Relaxed structures from a DFT study of N2O adsorbed on amorphous Si3N4 with 4.3 NH2 and 4.3 NH per nm²

They can include metastable forms and reference structures, such as a clean host or a free molecule. Learned potentials proposed many of the starting structures, and made any amorphous part.

A slab (H28N48OSi31), relaxed in r2SCAN+rVV10 with the first 39 atoms held:
108
Lattice="10.7284 0 0 0.5929 10.8538 0 0 0 26" pbc="T T F"
H 2.188 4.547 5
H 5.754 2.33 5.18
H 10.494 4.261 5.169
H 3.997 7.335 5.398
H 6.981 8.052 5.417
H 3.483 2.948 5.589
H 6.258 10.457 5.727
H 5.228 4.859 5.786
Si 1.007 4.577 5.898
H 1.956 8.568 6.009
H 10.335 1.802 6.179
N 3.734 6.919 6.282
Si 5.192 1.868 6.478
N 3.711 2.662 6.536
N 8.811 6.255 6.483
H 2.967 10.382 6.474
N 5.474 0.144 6.553
H 8.732 0.884 6.606
H 11.187 8.916 6.608
N 0.959 6.191 6.706
Si 7.428 7.49 6.714
N 8.138 0.096 6.828
Si 4.791 5.75 6.882
Si 2.231 7.385 6.867
N 10.335 8.554 7.019
N 1.193 3.546 7.276
Si 10.277 6.88 7.401
N 3.258 10.443 7.433
Si 10.619 2.415 7.501
N 6.178 6.616 7.522
Si 6.697 0.455 7.707
N 6.376 2.136 7.84
Si 2.889 3.427 7.774
Si 9.291 9.658 7.783
Si 8.696 4.95 7.914
N 7.897 8.588 7.904
N 9.094 3.269 7.985
N 3.942 4.813 8.137
N 2.371 7.853 8.543
Si 2.264 0.795 8.617
N 0.542 1.139 8.56
Si 3.486 9.261 8.629
Si 7.495 3.029 8.838
N 9.8 5.964 8.785
N 7.274 4.741 8.891
N 3.077 2.264 9.002
N 4.98 8.626 8.999
Si 6.639 8.918 9.039
Si 6.424 6.2 9.216
N 7.103 10.531 9.342
N 9.647 10.525 9.311
Si 3.918 5.095 9.822
N 3.429 10.558 9.807
Si 10.527 0.269 9.896
Si 1.966 7.068 10.105
N 7.032 7.591 10.103
N 5.011 6.282 10.242
N 2.296 5.344 10.282
Si 10.036 5.741 10.443
N 7.784 2.46 10.457
Si 8.427 10.34 10.505
Si 3.653 2.449 10.627
N 4.638 3.793 10.603
Si 4.707 7.943 10.615
N 0.97 9.682 10.605
N 10.525 4.107 10.806
N 11.111 7.05 10.761
N 3.037 7.991 11.147
N 4.739 1.266 11.239
N 10.481 1.358 11.267
Si 9.429 2.775 11.269
Si 4.377 10.704 11.265
Si 1.451 4.257 11.392
Si 10.64 8.578 11.416
N 8.965 8.865 11.359
Si 6.447 1.771 11.546
H 5.056 4.06 11.486
N 8.724 6.02 11.507
Si 7.929 7.512 11.54
N 2.227 2.701 11.593
N 5.259 9.274 11.593
Si 2.143 9.367 11.841
N 7.384 0.386 11.891
Si 1.266 1.397 12.228
H 8.596 5.319 12.23
N 2.942 10.833 12.316
H 5.781 9.118 12.449
H 7.875 10.684 12.727
N 6.208 2.795 12.894
N 9 3.229 12.892
N 0.853 8.816 12.872
N 1.508 4.953 12.975
H 6.828 3.554 13.127
H 0.997 5.816 13.104
N 7.083 7.663 13.051
H 5.293 2.877 13.304
H 6.539 6.86 13.342
H 8.488 2.525 13.412
H 9.843 3.433 13.42
N 4.592 5.683 13.579
H 0.977 8.139 13.61
H 1.289 4.301 13.718
N 0.771 1.81 13.837
H 7.688 7.936 13.816
N 3.854 6.421 14.001
H 10.688 1.286 14.145
H 1.508 1.654 14.514
O 3.093 7.193 14.454

A slab (H28N48OSi31), relaxed in r2SCAN+rVV10 with the first 39 atoms held:
108
Lattice="10.7284 0 0 0.5929 10.8538 0 0 0 26" pbc="T T F"
H 2.188 4.547 5
H 5.754 2.33 5.18
H 10.494 4.261 5.169
H 3.997 7.335 5.398
H 6.981 8.052 5.417
H 3.483 2.948 5.589
H 6.258 10.457 5.727
H 5.228 4.859 5.786
Si 1.007 4.577 5.898
H 1.956 8.568 6.009
H 10.335 1.802 6.179
N 3.734 6.919 6.282
Si 5.192 1.868 6.478
N 3.711 2.662 6.536
N 8.811 6.255 6.483
H 2.967 10.382 6.474
N 5.474 0.144 6.553
H 8.732 0.884 6.606
H 11.187 8.916 6.608
N 0.959 6.191 6.706
Si 7.428 7.49 6.714
N 8.138 0.096 6.828
Si 4.791 5.75 6.882
Si 2.231 7.385 6.867
N 10.335 8.554 7.019
N 1.193 3.546 7.276
Si 10.277 6.88 7.401
N 3.258 10.443 7.433
Si 10.619 2.415 7.501
N 6.178 6.616 7.522
Si 6.697 0.455 7.707
N 6.376 2.136 7.84
Si 2.889 3.427 7.774
Si 9.291 9.658 7.783
Si 8.696 4.95 7.914
N 7.897 8.588 7.904
N 9.094 3.269 7.985
N 3.942 4.813 8.137
N 2.371 7.853 8.543
Si 2.263 0.795 8.617
N 0.541 1.138 8.56
Si 3.486 9.261 8.629
Si 7.495 3.03 8.838
N 9.801 5.963 8.785
N 7.274 4.741 8.891
N 3.076 2.264 9.001
N 4.981 8.627 8.999
Si 6.639 8.918 9.04
Si 6.424 6.2 9.215
N 7.102 10.531 9.343
N 9.646 10.523 9.313
Si 3.918 5.097 9.822
N 3.428 10.558 9.807
Si 10.526 0.268 9.896
Si 1.965 7.069 10.105
N 7.034 7.591 10.102
N 5.011 6.284 10.241
N 2.295 5.346 10.279
Si 10.037 5.742 10.444
N 7.785 2.461 10.457
Si 8.425 10.341 10.507
Si 3.653 2.449 10.625
N 4.637 3.793 10.599
Si 4.706 7.943 10.615
N 0.968 9.681 10.606
N 10.526 4.109 10.812
N 11.11 7.052 10.762
N 3.037 7.992 11.147
N 4.739 1.268 11.239
N 10.481 1.358 11.268
Si 9.43 2.775 11.27
Si 4.378 10.705 11.264
Si 1.455 4.259 11.393
Si 10.639 8.578 11.42
N 8.962 8.866 11.366
Si 6.446 1.775 11.545
H 5.061 4.052 11.482
N 8.726 6.021 11.508
Si 7.926 7.511 11.541
N 2.227 2.701 11.592
N 5.26 9.275 11.592
Si 2.143 9.369 11.841
N 7.384 0.39 11.894
Si 1.268 1.398 12.228
H 8.594 5.321 12.231
N 2.943 10.834 12.315
H 5.775 9.119 12.452
H 7.867 10.684 12.726
N 6.201 2.815 12.879
N 9 3.221 12.896
N 0.854 8.819 12.873
N 1.528 4.962 12.972
N 7.067 7.647 13.047
H 6.846 3.539 13.147
H 1.034 5.836 13.095
H 5.301 2.869 13.325
H 6.517 6.841 13.318
H 8.504 2.502 13.412
H 9.844 3.429 13.421
O 4.608 5.678 13.511
H 0.972 8.162 13.63
H 1.299 4.319 13.721
N 0.774 1.814 13.836
H 7.665 7.905 13.822
N 3.887 6.457 14.027
H 10.698 1.284 14.15
H 1.516 1.667 14.511
N 3.214 7.204 14.528

A slab (H28N48OSi31), relaxed in r2SCAN+rVV10 with the first 39 atoms held:
108
Lattice="10.7284 0 0 0.5929 10.8538 0 0 0 26" pbc="T T F"
H 2.188 4.547 5
H 5.754 2.33 5.18
H 10.494 4.261 5.169
H 3.997 7.335 5.398
H 6.981 8.052 5.417
H 3.483 2.948 5.589
H 6.258 10.457 5.727
H 5.228 4.859 5.786
Si 1.007 4.577 5.898
H 1.956 8.568 6.009
H 10.335 1.802 6.179
N 3.734 6.919 6.282
Si 5.192 1.868 6.478
N 3.711 2.662 6.536
N 8.811 6.255 6.483
H 2.967 10.382 6.474
N 5.474 0.144 6.553
H 8.732 0.884 6.606
H 11.187 8.916 6.608
N 0.959 6.191 6.706
Si 7.428 7.49 6.714
N 8.138 0.096 6.828
Si 4.791 5.75 6.882
Si 2.231 7.385 6.867
N 10.335 8.554 7.019
N 1.193 3.546 7.276
Si 10.277 6.88 7.401
N 3.258 10.443 7.433
Si 10.619 2.415 7.501
N 6.178 6.616 7.522
Si 6.697 0.455 7.707
N 6.376 2.136 7.84
Si 2.889 3.427 7.774
Si 9.291 9.658 7.783
Si 8.696 4.95 7.914
N 7.897 8.588 7.904
N 9.094 3.269 7.985
N 3.942 4.813 8.137
N 2.371 7.853 8.543
Si 2.26 0.795 8.615
N 0.538 1.137 8.562
Si 3.486 9.26 8.629
Si 7.497 3.029 8.837
N 9.804 5.959 8.787
N 7.273 4.74 8.889
N 3.077 2.262 8.998
N 4.979 8.625 9
Si 6.639 8.916 9.041
Si 6.426 6.199 9.216
N 7.1 10.531 9.344
N 9.643 10.518 9.317
Si 3.914 5.102 9.82
N 3.423 10.559 9.807
Si 10.522 0.268 9.899
Si 1.959 7.072 10.102
N 7.042 7.587 10.095
N 5.013 6.283 10.249
N 2.289 5.349 10.265
Si 10.038 5.742 10.449
N 7.787 2.46 10.456
Si 8.421 10.339 10.513
Si 3.648 2.449 10.625
N 4.629 3.795 10.599
Si 4.699 7.943 10.616
N 0.963 9.684 10.617
N 10.532 4.114 10.834
N 11.105 7.058 10.761
N 3.032 7.994 11.143
N 4.736 1.271 11.246
N 10.477 1.356 11.27
Si 9.432 2.776 11.276
Si 4.376 10.704 11.257
Si 1.468 4.264 11.399
Si 10.633 8.579 11.427
N 8.954 8.866 11.382
Si 6.447 1.776 11.542
H 5.069 4.06 11.47
N 8.718 6.015 11.504
Si 7.918 7.505 11.545
N 2.221 2.695 11.583
N 5.265 9.278 11.58
Si 2.143 9.366 11.842
N 7.383 0.394 11.899
Si 1.265 1.399 12.229
H 8.611 5.332 12.245
N 2.947 10.831 12.322
H 5.738 9.115 12.461
H 7.833 10.678 12.721
N 6.206 2.813 12.887
N 8.994 3.213 12.903
N 0.858 8.813 12.88
N 1.626 4.983 12.954
N 7.035 7.625 13.031
H 6.874 3.528 13.135
H 1.318 5.938 13.065
H 5.283 2.959 13.261
H 6.451 6.845 13.305
H 8.518 2.477 13.414
H 9.84 3.424 13.425
H 0.96 8.147 13.631
N 0.766 1.83 13.828
H 1.377 4.415 13.752
H 7.568 7.94 13.83
H 10.711 1.282 14.165
H 1.517 1.751 14.503
N 5.75 10.691 14.518
N 4.519 0.754 14.654
O 3.858 1.719 14.8
